Relaxed structures from a DFT study of gaseous SiMe2(OSiH3); name: dimethyl(siloxo)silicon

They can include metastable forms and fragments. An ion may have rearranged or come apart. Learned potentials proposed many of the starting structures.

The neutral form of SiMe2(OSiH3) (2 C, 9 H, 1 O and 2 Si atoms, doublet), relaxed in ωB97X-D3(BJ):
14
pbc="F F F"
Si -0.713 0.312 0.332
C -0.55 0.243 2.195
H 0.513 0.127 2.468
H -0.928 1.169 2.654
H -1.108 -0.606 2.617
C 0.262 1.75 -0.375
H 0.198 1.785 -1.473
H -0.112 2.707 0.021
H 1.326 1.651 -0.096
Si 0.224 -1.836 -1.692
O -0.094 -1.103 -0.264
H 1.091 -3.012 -1.433
H 0.928 -0.902 -2.613
H -1.036 -2.284 -2.34

The cation of SiMe2(OSiH3) (2 C, 9 H, 1 O and 2 Si atoms, charge +1, singlet), relaxed in ωB97X-D3(BJ):
14
pbc="F F F"
Si -0.121 0.165 0.509
C 1.391 -0.567 1.208
H 2.077 -0.932 0.429
H 1.907 0.172 1.844
H 1.111 -1.412 1.863
C -1.318 1.101 1.507
H -1.271 0.802 2.565
H -2.34 0.979 1.119
H -1.061 2.175 1.446
Si -0.055 -0.528 -2.593
O -0.425 0.012 -1.018
H -0.005 0.688 -3.424
H 1.255 -1.206 -2.497
H -1.145 -1.45 -2.958

The anion of SiMe2(OSiH3) (2 C, 9 H, 1 O and 2 Si atoms, charge -1, singlet), relaxed in ωB97X-D3(BJ):
14
pbc="F F F"
Si -0.747 0.431 -0.031
C -0.669 0.185 1.888
H 0.378 0.133 2.246
H -1.169 1.03 2.398
H -1.187 -0.74 2.199
C 0.451 1.95 -0.13
H 0.689 2.21 -1.177
H -0.023 2.837 0.331
H 1.403 1.748 0.4
Si 0.155 -1.928 -1.611
O 0.432 -0.824 -0.474
H 1.357 -2.821 -1.726
H -0.071 -1.372 -2.983
H -1.001 -2.839 -1.331
